Relaxed structures from a DFT study of these cases:
- octylphosphonic acid adsorbed on bare Mo(110)
- the reaction OctPO3H2 → C8H18O3P* + H* (by O-H scission; OctPO3H2 = octylphosphonic acid) on bare Mo(110)
- the reaction OctPO3H2 → C8H18O3P* + H* (by C-H scission; OctPO3H2 = octylphosphonic acid) on bare Mo(110)

They can include metastable forms and reference structures, such as a clean host or a free molecule. Learned potentials proposed many of the starting structures, and made any amorphous part.

A slab (C8H19Mo88O3P), relaxed in r2SCAN+rVV10 with the first 44 atoms held:
119
Lattice="12.9631 0 0 -6.1003 11.8623 0 0 0 30" pbc="T T F"
Mo 6.482 0 6
Mo 9.15 0.539 6
Mo 11.819 1.078 6
Mo 1.525 1.618 6
Mo 4.194 2.157 6
Mo 6.863 2.696 6
Mo 9.532 3.235 6
Mo -0.762 3.774 6
Mo 1.906 4.314 6
Mo 4.575 4.853 6
Mo 7.244 5.392 6
Mo -3.05 5.931 6
Mo -0.381 6.47 6
Mo 2.288 7.01 6
Mo 4.956 7.549 6
Mo 7.625 8.088 6
Mo -2.669 8.627 6
Mo 0 9.166 6
Mo 2.669 9.706 6
Mo 5.338 10.245 6
Mo -4.956 10.784 6
Mo -2.288 11.323 6
Mo 0 0 8.223
Mo 2.669 0.539 8.223
Mo 5.338 1.078 8.223
Mo 8.007 1.618 8.223
Mo 10.676 2.157 8.223
Mo 0.381 2.696 8.223
Mo 3.05 3.235 8.223
Mo 5.719 3.774 8.223
Mo 8.388 4.314 8.223
Mo -1.906 4.853 8.223
Mo 0.763 5.392 8.223
Mo 3.431 5.931 8.223
Mo 6.1 6.47 8.223
Mo 8.769 7.01 8.223
Mo -1.525 7.549 8.223
Mo 1.144 8.088 8.223
Mo 3.813 8.627 8.223
Mo 6.482 9.166 8.223
Mo -3.813 9.706 8.223
Mo -1.144 10.245 8.223
Mo 1.525 10.784 8.223
Mo 4.194 11.323 8.223
Mo 4.192 2.146 10.445
Mo 7.629 8.086 10.442
Mo 5.341 10.252 10.444
Mo 9.148 0.547 10.457
Mo 11.82 1.08 10.452
Mo 1.521 1.612 10.45
Mo 6.86 2.7 10.463
Mo 9.534 3.237 10.452
Mo -0.761 3.775 10.455
Mo 1.909 4.317 10.454
Mo 4.572 4.858 10.465
Mo 7.251 5.399 10.452
Mo -3.047 5.931 10.45
Mo -0.382 6.469 10.453
Mo 2.275 7.006 10.454
Mo 4.949 7.545 10.459
Mo -2.671 8.623 10.451
Mo 0.002 9.163 10.456
Mo 2.666 9.706 10.455
Mo -4.955 10.785 10.453
Mo -2.287 11.315 10.453
Mo 0.382 11.859 10.458
Mo 3.808 8.658 12.548
Mo 2.669 0.536 12.593
Mo 5.32 1.069 12.583
Mo 8.025 1.625 12.587
Mo 10.675 2.152 12.592
Mo 0.38 2.691 12.589
Mo 3.032 3.2 12.576
Mo 5.723 3.729 12.555
Mo 8.404 4.323 12.585
Mo -1.906 4.859 12.59
Mo 0.786 5.388 12.591
Mo 3.421 5.883 12.637
Mo 6.128 6.53 12.621
Mo 8.745 7.004 12.601
Mo -1.526 7.544 12.581
Mo 1.141 8.075 12.594
Mo 6.467 9.154 12.595
Mo -3.824 9.697 12.585
Mo -1.154 10.245 12.584
Mo 1.522 10.787 12.593
Mo 4.216 11.335 12.591
Mo 6.862 11.86 12.593
O 4.918 5.842 14.359
H 1.687 10.714 15.001
H 5.09 8.413 15.116
H 7.32 6.172 15.263
H 6.879 1.166 15.376
H 0.331 8.609 15.435
H -0.697 10.988 15.584
H 4.445 1.475 15.688
H 5.938 3.486 15.654
H 3.517 3.893 15.779
P 5.236 6.364 15.763
H 2.05 8.4 15.81
O 4.864 7.876 15.924
C 1.332 10.439 16.02
O 6.751 6.123 16.073
C 1.141 8.935 16.1
C 6.409 0.877 16.331
C 0.075 11.236 16.329
C 5.137 1.693 16.516
C 5.397 3.192 16.566
C 4.111 4 16.696
H 2.152 10.755 16.676
C 4.301 5.495 16.999
H 7.135 1.136 17.112
H 3.335 6.004 17.06
H 0.873 8.627 17.114
H -0.329 10.921 17.299
H 4.624 1.377 17.433
H 6.071 3.423 17.4
H 3.502 3.585 17.505
H 4.814 5.648 17.954

A slab (C8H19Mo88O3P), relaxed in r2SCAN+rVV10 with the first 44 atoms held:
119
Lattice="12.9631 0 0 -6.1003 11.8623 0 0 0 30" pbc="T T F"
Mo 6.482 0 6
Mo 9.15 0.539 6
Mo 11.819 1.078 6
Mo 1.525 1.618 6
Mo 4.194 2.157 6
Mo 6.863 2.696 6
Mo 9.532 3.235 6
Mo -0.762 3.774 6
Mo 1.906 4.314 6
Mo 4.575 4.853 6
Mo 7.244 5.392 6
Mo -3.05 5.931 6
Mo -0.381 6.47 6
Mo 2.288 7.01 6
Mo 4.956 7.549 6
Mo 7.625 8.088 6
Mo -2.669 8.627 6
Mo 0 9.166 6
Mo 2.669 9.706 6
Mo 5.338 10.245 6
Mo -4.956 10.784 6
Mo -2.288 11.323 6
Mo 0 0 8.223
Mo 2.669 0.539 8.223
Mo 5.338 1.078 8.223
Mo 8.007 1.618 8.223
Mo 10.676 2.157 8.223
Mo 0.381 2.696 8.223
Mo 3.05 3.235 8.223
Mo 5.719 3.774 8.223
Mo 8.388 4.314 8.223
Mo -1.906 4.853 8.223
Mo 0.763 5.392 8.223
Mo 3.431 5.931 8.223
Mo 6.1 6.47 8.223
Mo 8.769 7.01 8.223
Mo -1.525 7.549 8.223
Mo 1.144 8.088 8.223
Mo 3.813 8.627 8.223
Mo 6.482 9.166 8.223
Mo -3.813 9.706 8.223
Mo -1.144 10.245 8.223
Mo 1.525 10.784 8.223
Mo 4.194 11.323 8.223
Mo 11.82 1.08 10.449
Mo 1.905 4.308 10.449
Mo 9.912 5.929 10.448
Mo -2.667 8.629 10.447
Mo -4.949 10.789 10.434
Mo 6.484 0 10.457
Mo 9.149 0.541 10.452
Mo 1.527 1.615 10.456
Mo 4.196 2.152 10.456
Mo 6.863 2.696 10.457
Mo 9.53 3.24 10.455
Mo -0.762 3.77 10.455
Mo 4.576 4.848 10.45
Mo 7.242 5.386 10.455
Mo -0.384 6.47 10.455
Mo 2.284 7.01 10.453
Mo 4.953 7.546 10.464
Mo 7.624 8.085 10.454
Mo -0.003 9.168 10.458
Mo 2.66 9.705 10.455
Mo 5.333 10.242 10.453
Mo -2.285 11.323 10.452
Mo 2.656 0.522 12.587
Mo 5.345 1.08 12.589
Mo 8.004 1.619 12.582
Mo 10.684 2.166 12.598
Mo 0.374 2.693 12.589
Mo 3.049 3.23 12.591
Mo 5.713 3.794 12.593
Mo 8.394 4.325 12.59
Mo -1.912 4.843 12.59
Mo 0.753 5.383 12.594
Mo 3.381 5.88 12.579
Mo 6.06 6.445 12.606
Mo 8.793 7.011 12.574
Mo -1.521 7.545 12.587
Mo 1.167 8.081 12.594
Mo 3.784 8.591 12.615
Mo 6.534 9.231 12.588
Mo -3.834 9.686 12.587
Mo -1.134 10.239 12.586
Mo 1.539 10.783 12.591
Mo 4.19 11.345 12.571
Mo 6.842 11.843 12.601
O 5.513 8.174 14.225
H 7.928 8.5 15.016
H 2.826 0.173 15.16
H 5.5 10.611 15.223
H 5.124 1.058 15.29
H -1.323 10.388 15.259
H 3.237 2.709 15.49
H 5.559 3.543 15.451
H 6.056 5.903 15.583
P 5.884 8.551 15.677
H 3.714 5.198 15.856
O 7.422 8.391 15.878
H -2.83 9.703 15.88
O 5.397 9.998 15.998
C 3.422 0.008 16.079
C -2.079 10.476 16.055
C 4.477 1.095 16.188
C 3.91 2.496 16.338
C 4.993 3.56 16.399
H 4.003 7.529 16.526
C 4.46 4.965 16.629
C 5.573 6 16.566
C 5.066 7.44 16.781
H 2.705 0.098 16.902
H 5.146 0.875 17.03
H -1.568 10.25 16.995
H 3.283 2.545 17.237
H 5.72 3.306 17.18
H 6.354 5.779 17.297
H 3.94 5.019 17.593
H 5.183 7.785 17.81

A slab (C8H19Mo88O3P), relaxed in r2SCAN+rVV10 with the first 44 atoms held:
119
Lattice="12.9631 0 0 -6.1003 11.8623 0 0 0 30" pbc="T T F"
Mo 6.482 0 6
Mo 9.15 0.539 6
Mo 11.819 1.078 6
Mo 1.525 1.618 6
Mo 4.194 2.157 6
Mo 6.863 2.696 6
Mo 9.532 3.235 6
Mo -0.762 3.774 6
Mo 1.906 4.314 6
Mo 4.575 4.853 6
Mo 7.244 5.392 6
Mo -3.05 5.931 6
Mo -0.381 6.47 6
Mo 2.288 7.01 6
Mo 4.956 7.549 6
Mo 7.625 8.088 6
Mo -2.669 8.627 6
Mo 0 9.166 6
Mo 2.669 9.706 6
Mo 5.338 10.245 6
Mo -4.956 10.784 6
Mo -2.288 11.323 6
Mo 0 0 8.223
Mo 2.669 0.539 8.223
Mo 5.338 1.078 8.223
Mo 8.007 1.618 8.223
Mo 10.676 2.157 8.223
Mo 0.381 2.696 8.223
Mo 3.05 3.235 8.223
Mo 5.719 3.774 8.223
Mo 8.388 4.314 8.223
Mo -1.906 4.853 8.223
Mo 0.763 5.392 8.223
Mo 3.431 5.931 8.223
Mo 6.1 6.47 8.223
Mo 8.769 7.01 8.223
Mo -1.525 7.549 8.223
Mo 1.144 8.088 8.223
Mo 3.813 8.627 8.223
Mo 6.482 9.166 8.223
Mo -3.813 9.706 8.223
Mo -1.144 10.245 8.223
Mo 1.525 10.784 8.223
Mo 4.194 11.323 8.223
Mo 1.524 1.61 10.447
Mo 9.532 3.237 10.45
Mo -3.049 5.933 10.448
Mo 7.63 8.09 10.438
Mo 5.341 10.25 10.446
Mo 9.15 0.547 10.453
Mo 11.82 1.078 10.451
Mo 4.196 2.149 10.451
Mo 6.861 2.695 10.459
Mo -0.765 3.774 10.452
Mo 1.905 4.313 10.453
Mo 4.57 4.853 10.465
Mo 7.245 5.393 10.455
Mo -0.381 6.469 10.454
Mo 2.275 7.009 10.456
Mo 4.949 7.548 10.459
Mo -2.669 8.624 10.452
Mo 0.002 9.164 10.457
Mo 2.666 9.706 10.455
Mo -4.956 10.783 10.452
Mo -2.283 11.314 10.456
Mo 0.384 11.861 10.458
Mo 2.667 0.531 12.593
Mo 5.322 1.093 12.586
Mo 8.017 1.633 12.589
Mo 10.672 2.151 12.59
Mo 0.372 2.685 12.594
Mo 3.005 3.179 12.577
Mo 5.691 3.747 12.598
Mo 8.411 4.319 12.578
Mo -1.906 4.857 12.594
Mo 0.785 5.377 12.586
Mo 3.411 5.884 12.615
Mo 6.148 6.528 12.602
Mo 8.75 7 12.604
Mo -1.525 7.542 12.576
Mo 1.145 8.078 12.608
Mo 3.821 8.647 12.56
Mo 6.47 9.148 12.602
Mo -3.824 9.693 12.582
Mo -1.15 10.243 12.588
Mo 1.53 10.788 12.577
Mo 4.214 11.335 12.592
Mo 6.861 11.858 12.589
O 5.062 5.522 14.263
H 5.233 8.031 15.018
H 0.568 8.353 15.098
H 7.476 5.813 15.195
H 1.949 10.469 15.153
H -0.517 10.676 15.407
H 7.09 0.832 15.544
H 4.627 1.143 15.542
H 6.133 3.117 15.748
H 3.693 3.533 15.653
P 5.396 5.996 15.695
H 2.201 8.072 15.748
O 5.054 7.51 15.859
C 1.255 8.586 15.932
O 6.901 5.704 15.998
C 1.444 10.086 16.062
C 0.151 10.859 16.266
C 6.49 0.493 16.402
C 5.214 1.32 16.458
C 5.495 2.81 16.588
C 4.219 3.641 16.61
H 0.795 8.156 16.826
C 4.425 5.134 16.906
H 3.466 5.659 16.935
H 2.142 10.307 16.879
H -0.382 10.478 17.146
H 7.099 0.688 17.294
H 4.583 0.984 17.29
H 3.541 3.252 17.375
H 6.08 3.001 17.496
H 4.912 5.288 17.874

A slab (C8H19Mo88O3P), relaxed in r2SCAN+rVV10 with the first 44 atoms held:
119
Lattice="12.9631 0 0 -6.1003 11.8623 0 0 0 30" pbc="T T F"
Mo 6.482 0 6
Mo 9.15 0.539 6
Mo 11.819 1.078 6
Mo 1.525 1.618 6
Mo 4.194 2.157 6
Mo 6.863 2.696 6
Mo 9.532 3.235 6
Mo -0.762 3.774 6
Mo 1.906 4.314 6
Mo 4.575 4.853 6
Mo 7.244 5.392 6
Mo -3.05 5.931 6
Mo -0.381 6.47 6
Mo 2.288 7.01 6
Mo 4.956 7.549 6
Mo 7.625 8.088 6
Mo -2.669 8.627 6
Mo 0 9.166 6
Mo 2.669 9.706 6
Mo 5.338 10.245 6
Mo -4.956 10.784 6
Mo -2.288 11.323 6
Mo 0 0 8.223
Mo 2.669 0.539 8.223
Mo 5.338 1.078 8.223
Mo 8.007 1.618 8.223
Mo 10.676 2.157 8.223
Mo 0.381 2.696 8.223
Mo 3.05 3.235 8.223
Mo 5.719 3.774 8.223
Mo 8.388 4.314 8.223
Mo -1.906 4.853 8.223
Mo 0.763 5.392 8.223
Mo 3.431 5.931 8.223
Mo 6.1 6.47 8.223
Mo 8.769 7.01 8.223
Mo -1.525 7.549 8.223
Mo 1.144 8.088 8.223
Mo 3.813 8.627 8.223
Mo 6.482 9.166 8.223
Mo -3.813 9.706 8.223
Mo -1.144 10.245 8.223
Mo 1.525 10.784 8.223
Mo 4.194 11.323 8.223
Mo 11.816 1.078 10.447
Mo 1.906 4.315 10.45
Mo -0.376 6.471 10.45
Mo 5.339 10.238 10.441
Mo -4.96 10.785 10.449
Mo 6.482 -0.001 10.453
Mo 9.161 0.558 10.463
Mo 1.525 1.619 10.453
Mo 4.194 2.156 10.453
Mo 6.86 2.698 10.451
Mo 9.529 3.235 10.454
Mo -0.778 3.758 10.466
Mo 4.574 4.853 10.455
Mo 7.249 5.389 10.455
Mo -3.044 5.93 10.455
Mo 2.29 7.013 10.455
Mo 4.959 7.546 10.453
Mo 7.63 8.085 10.453
Mo -2.668 8.628 10.454
Mo 0.001 9.167 10.456
Mo 2.665 9.705 10.451
Mo -2.288 11.323 10.455
Mo 2.669 0.527 12.581
Mo 5.335 1.07 12.585
Mo 8.007 1.616 12.572
Mo 0.397 2.692 12.558
Mo 3.049 3.238 12.587
Mo 5.711 3.778 12.577
Mo 8.375 4.331 12.584
Mo -1.905 4.871 12.562
Mo 0.766 5.4 12.582
Mo 3.428 5.94 12.584
Mo 6.094 6.484 12.587
Mo 8.766 7.023 12.582
Mo -1.523 7.556 12.591
Mo 1.143 8.091 12.591
Mo 3.808 8.629 12.598
Mo 6.477 9.164 12.581
Mo -3.81 9.701 12.593
Mo -1.14 10.242 12.589
Mo 1.536 10.784 12.599
Mo 4.204 11.31 12.554
Mo 6.872 11.84 12.568
Mo 10.674 2.14 12.742
O 10.804 2.326 14.865
H 9.571 0.013 15.135
H 5.44 3.731 15.236
H 0.627 2.498 15.296
H 3.047 3.057 15.269
H 7.694 4.642 15.263
H 12.828 0.076 15.395
H 2.333 0.678 15.428
H 7.309 2.11 15.412
H 4.84 1.321 15.453
O 9.972 0.201 16.021
P 10.994 1.393 16.029
H 9.048 3.782 15.961
C 7.996 4.029 16.126
C -0.305 0.782 16.221
C 0.743 1.898 16.214
C 3.198 2.492 16.209
C 7.096 2.805 16.239
C 5.625 3.191 16.184
C 2.171 1.371 16.271
C 4.647 2.029 16.276
H 0.562 2.585 17.047
H 3.005 3.216 17.011
H 5.407 3.924 16.972
H 7.915 4.678 17.003
H 12.691 0.196 17.145
H 2.316 0.776 17.181
H 4.817 1.467 17.203
H 7.301 2.249 17.163
O 10.743 2.141 17.398
H 9.927 2.66 17.406

A slab (C8H19Mo88O3P), relaxed in r2SCAN+rVV10 with the first 44 atoms held:
119
Lattice="12.9631 0 0 -6.1003 11.8623 0 0 0 30" pbc="T T F"
Mo 6.482 0 6
Mo 9.15 0.539 6
Mo 11.819 1.078 6
Mo 1.525 1.618 6
Mo 4.194 2.157 6
Mo 6.863 2.696 6
Mo 9.532 3.235 6
Mo -0.762 3.774 6
Mo 1.906 4.314 6
Mo 4.575 4.853 6
Mo 7.244 5.392 6
Mo -3.05 5.931 6
Mo -0.381 6.47 6
Mo 2.288 7.01 6
Mo 4.956 7.549 6
Mo 7.625 8.088 6
Mo -2.669 8.627 6
Mo 0 9.166 6
Mo 2.669 9.706 6
Mo 5.338 10.245 6
Mo -4.956 10.784 6
Mo -2.288 11.323 6
Mo 0 0 8.223
Mo 2.669 0.539 8.223
Mo 5.338 1.078 8.223
Mo 8.007 1.618 8.223
Mo 10.676 2.157 8.223
Mo 0.381 2.696 8.223
Mo 3.05 3.235 8.223
Mo 5.719 3.774 8.223
Mo 8.388 4.314 8.223
Mo -1.906 4.853 8.223
Mo 0.763 5.392 8.223
Mo 3.431 5.931 8.223
Mo 6.1 6.47 8.223
Mo 8.769 7.01 8.223
Mo -1.525 7.549 8.223
Mo 1.144 8.088 8.223
Mo 3.813 8.627 8.223
Mo 6.482 9.166 8.223
Mo -3.813 9.706 8.223
Mo -1.144 10.245 8.223
Mo 1.525 10.784 8.223
Mo 4.194 11.323 8.223
Mo 9.147 0.534 10.441
Mo 7.236 5.387 10.45
Mo 4.953 7.548 10.449
Mo 7.623 8.085 10.448
Mo -2.666 8.633 10.436
Mo 6.479 0 10.453
Mo 11.815 1.08 10.458
Mo 1.525 1.62 10.457
Mo 4.2 2.158 10.458
Mo 6.868 2.703 10.45
Mo 9.538 3.244 10.462
Mo -0.752 3.777 10.461
Mo 1.913 4.31 10.458
Mo 4.575 4.853 10.452
Mo 9.914 5.919 10.467
Mo -0.38 6.458 10.453
Mo 2.283 7.009 10.456
Mo 0.001 9.171 10.453
Mo 2.665 9.706 10.456
Mo 5.337 10.239 10.454
Mo -4.959 10.789 10.453
Mo -2.286 11.33 10.455
Mo 10.691 2.115 12.547
Mo 8.746 7.061 12.539
Mo 2.666 0.526 12.591
Mo 5.357 1.088 12.603
Mo 8.02 1.603 12.569
Mo 0.384 2.698 12.587
Mo 3.053 3.25 12.58
Mo 5.75 3.798 12.589
Mo 8.391 4.261 12.649
Mo 0.736 5.39 12.595
Mo 3.435 5.932 12.589
Mo 6.088 6.467 12.591
Mo -1.531 7.548 12.578
Mo 1.139 8.086 12.589
Mo 3.813 8.626 12.593
Mo 6.468 9.167 12.588
Mo -3.799 9.713 12.583
Mo -1.139 10.226 12.574
Mo 1.538 10.777 12.587
Mo 4.188 11.303 12.591
Mo 6.866 11.844 12.582
Mo -1.908 4.913 12.677
O 9.689 4.531 14.487
H -3.006 7.122 14.744
H 2.891 0.386 14.943
H 5.19 1.499 14.969
H 7.159 5.156 15.08
H 0.825 1.841 15.264
H 3.069 2.872 15.334
H -0.852 11.663 15.53
H -1.258 3.282 15.637
O -3.415 6.824 15.625
P 9.209 5.301 15.722
C 4.853 0.793 15.756
C 3.342 0.804 15.872
H 0.967 4.276 15.892
O 7.672 5.106 15.932
C 2.756 2.18 16.137
C 1.241 2.169 16.234
H 3.019 0.103 16.65
C 0.64 3.513 16.612
H -1.13 5.617 16.62
H 5.328 1.148 16.675
C -0.88 3.473 16.65
H 0.924 1.408 16.958
H 3.189 2.588 17.059
C 9.944 4.733 17.234
C -1.484 4.757 17.201
H -1.211 2.628 17.266
H 9.563 3.729 17.441
H 1.027 3.824 17.59
H 9.544 5.398 18.004
H -1.122 4.913 18.221

A slab (C8H19Mo88O3P), relaxed in r2SCAN+rVV10 with the first 44 atoms held:
119
Lattice="12.9631 0 0 -6.1003 11.8623 0 0 0 30" pbc="T T F"
Mo 6.482 0 6
Mo 9.15 0.539 6
Mo 11.819 1.078 6
Mo 1.525 1.618 6
Mo 4.194 2.157 6
Mo 6.863 2.696 6
Mo 9.532 3.235 6
Mo -0.762 3.774 6
Mo 1.906 4.314 6
Mo 4.575 4.853 6
Mo 7.244 5.392 6
Mo -3.05 5.931 6
Mo -0.381 6.47 6
Mo 2.288 7.01 6
Mo 4.956 7.549 6
Mo 7.625 8.088 6
Mo -2.669 8.627 6
Mo 0 9.166 6
Mo 2.669 9.706 6
Mo 5.338 10.245 6
Mo -4.956 10.784 6
Mo -2.288 11.323 6
Mo 0 0 8.223
Mo 2.669 0.539 8.223
Mo 5.338 1.078 8.223
Mo 8.007 1.618 8.223
Mo 10.676 2.157 8.223
Mo 0.381 2.696 8.223
Mo 3.05 3.235 8.223
Mo 5.719 3.774 8.223
Mo 8.388 4.314 8.223
Mo -1.906 4.853 8.223
Mo 0.763 5.392 8.223
Mo 3.431 5.931 8.223
Mo 6.1 6.47 8.223
Mo 8.769 7.01 8.223
Mo -1.525 7.549 8.223
Mo 1.144 8.088 8.223
Mo 3.813 8.627 8.223
Mo 6.482 9.166 8.223
Mo -3.813 9.706 8.223
Mo -1.144 10.245 8.223
Mo 1.525 10.784 8.223
Mo 4.194 11.323 8.223
Mo 9.526 3.238 10.449
Mo -3.041 5.917 10.43
Mo 2.29 7.007 10.447
Mo 0.002 9.17 10.447
Mo 2.671 9.707 10.447
Mo 5.33 10.263 10.436
Mo 6.481 0.004 10.45
Mo 9.147 0.543 10.451
Mo 11.817 1.082 10.45
Mo 1.527 1.609 10.459
Mo 4.191 2.156 10.459
Mo 6.86 2.699 10.458
Mo -0.759 3.768 10.452
Mo 1.906 4.303 10.452
Mo 4.585 4.858 10.455
Mo 7.244 5.398 10.463
Mo -0.382 6.469 10.457
Mo 4.964 7.548 10.462
Mo 7.628 8.088 10.473
Mo -2.678 8.63 10.453
Mo -4.955 10.779 10.464
Mo -2.299 11.315 10.458
Mo 2.657 0.505 12.598
Mo 5.331 1.079 12.589
Mo 7.986 1.619 12.589
Mo 10.679 2.149 12.584
Mo 0.39 2.686 12.599
Mo 3.045 3.245 12.582
Mo 5.719 3.805 12.587
Mo 8.381 4.318 12.589
Mo -1.909 4.803 12.562
Mo 0.753 5.356 12.611
Mo 3.444 5.949 12.579
Mo 8.813 6.968 12.559
Mo -1.472 7.511 12.576
Mo 1.164 8.101 12.599
Mo 3.752 8.638 12.564
Mo 6.451 9.227 12.57
Mo -1.131 10.243 12.578
Mo 1.519 10.805 12.582
Mo 4.188 11.342 12.578
Mo 6.858 11.847 12.598
Mo 6.043 6.489 12.675
Mo -3.747 9.68 12.678
H 0.105 6.944 13.715
O 6.402 7.907 14.424
O -4.058 8.239 14.429
H 7.417 5.312 15.338
P 7.634 8.205 15.305
H 7.388 10.324 15.417
H 9.115 5.702 15.516
H 7.939 2.998 15.648
H 8.374 0.565 15.783
H 2.778 9.922 15.796
H 4.493 10.318 15.845
H 10.076 0.95 15.899
H 9.632 3.374 15.871
O 7.45 9.578 16.05
C 8.173 5.623 16.071
C 8.693 3.218 16.42
C 9.181 0.753 16.507
C 3.612 10.143 16.471
C 7.801 7.004 16.614
C 8.308 4.52 17.114
H 3.801 9.248 17.069
H 6.848 6.985 17.152
C 8.843 1.999 17.317
H 8.563 7.384 17.301
C 3.309 11.359 17.337
H 7.361 4.395 17.652
H 7.916 1.832 17.878
H 9.064 4.791 17.859
H 2.423 11.164 17.952
H 4.136 11.533 18.035
H 9.629 2.18 18.061

A slab (C8H19Mo88O3P), relaxed in r2SCAN+rVV10 with the first 44 atoms held:
119
Lattice="12.9631 0 0 -6.1003 11.8623 0 0 0 30" pbc="T T F"
Mo 6.482 0 6
Mo 9.15 0.539 6
Mo 11.819 1.078 6
Mo 1.525 1.618 6
Mo 4.194 2.157 6
Mo 6.863 2.696 6
Mo 9.532 3.235 6
Mo -0.762 3.774 6
Mo 1.906 4.314 6
Mo 4.575 4.853 6
Mo 7.244 5.392 6
Mo -3.05 5.931 6
Mo -0.381 6.47 6
Mo 2.288 7.01 6
Mo 4.956 7.549 6
Mo 7.625 8.088 6
Mo -2.669 8.627 6
Mo 0 9.166 6
Mo 2.669 9.706 6
Mo 5.338 10.245 6
Mo -4.956 10.784 6
Mo -2.288 11.323 6
Mo 0 0 8.223
Mo 2.669 0.539 8.223
Mo 5.338 1.078 8.223
Mo 8.007 1.618 8.223
Mo 10.676 2.157 8.223
Mo 0.381 2.696 8.223
Mo 3.05 3.235 8.223
Mo 5.719 3.774 8.223
Mo 8.388 4.314 8.223
Mo -1.906 4.853 8.223
Mo 0.763 5.392 8.223
Mo 3.431 5.931 8.223
Mo 6.1 6.47 8.223
Mo 8.769 7.01 8.223
Mo -1.525 7.549 8.223
Mo 1.144 8.088 8.223
Mo 3.813 8.627 8.223
Mo 6.482 9.166 8.223
Mo -3.813 9.706 8.223
Mo -1.144 10.245 8.223
Mo 1.525 10.784 8.223
Mo 4.194 11.323 8.223
Mo 11.828 1.082 10.439
Mo 1.527 1.612 10.448
Mo 9.535 3.238 10.441
Mo -0.766 3.774 10.448
Mo 1.901 4.308 10.441
Mo 9.908 5.929 10.435
Mo 4.967 7.555 10.439
Mo 7.622 8.091 10.44
Mo 6.475 0.008 10.453
Mo 9.14 0.54 10.461
Mo 4.204 2.154 10.461
Mo 6.861 2.692 10.458
Mo 4.575 4.855 10.469
Mo 7.236 5.394 10.454
Mo -0.388 6.467 10.45
Mo 2.3 7.016 10.476
Mo -2.671 8.623 10.453
Mo 0.014 9.172 10.476
Mo 2.665 9.709 10.454
Mo 5.34 10.248 10.455
Mo -4.95 10.782 10.453
Mo -2.282 11.324 10.451
Mo 3.367 5.925 12.544
Mo 0.019 0.004 12.596
Mo 2.687 0.529 12.586
Mo 5.352 1.078 12.603
Mo 8.03 1.642 12.561
Mo 10.69 2.158 12.598
Mo 0.383 2.688 12.593
Mo 3.015 3.2 12.583
Mo 5.67 3.773 12.62
Mo 8.431 4.319 12.559
Mo -1.906 4.861 12.598
Mo 0.75 5.388 12.588
Mo 6.141 6.507 12.616
Mo 8.745 6.992 12.6
Mo -1.558 7.523 12.602
Mo 1.11 8.086 12.641
Mo 3.814 8.683 12.626
Mo 6.462 9.149 12.602
Mo -3.829 9.683 12.584
Mo -1.157 10.259 12.605
Mo 4.269 11.394 12.559
Mo 1.558 10.773 12.71
H -0.535 8.689 13.706
O 5.517 5.282 14.363
C 2.229 9.219 14.373
H 3.269 8.83 14.619
H 1.727 11.446 14.565
H 1.565 8.425 14.796
H 8.085 5.481 15.11
C 2.036 10.506 15.172
H 6.097 0.873 15.335
H 5.856 7.684 15.294
H 4.701 3.082 15.561
H 3.008 10.837 15.551
P 6.038 5.597 15.767
O 7.555 5.254 15.925
H 0.057 10.105 15.933
O 5.766 7.106 16.094
C 1.031 10.431 16.318
C 5.995 0.872 16.432
H 7.078 2.724 16.486
H 4.977 0.518 16.634
C 4.965 3.175 16.622
C 6.172 2.301 16.934
C 5.141 4.66 16.983
H 4.17 5.16 17.04
H 1.379 9.653 17.005
H 7.986 0.382 17.097
C 0.899 11.767 17.055
H 4.098 2.801 17.174
H 6.339 2.295 18.019
H 5.632 4.79 17.952
H 0.609 11.587 18.094
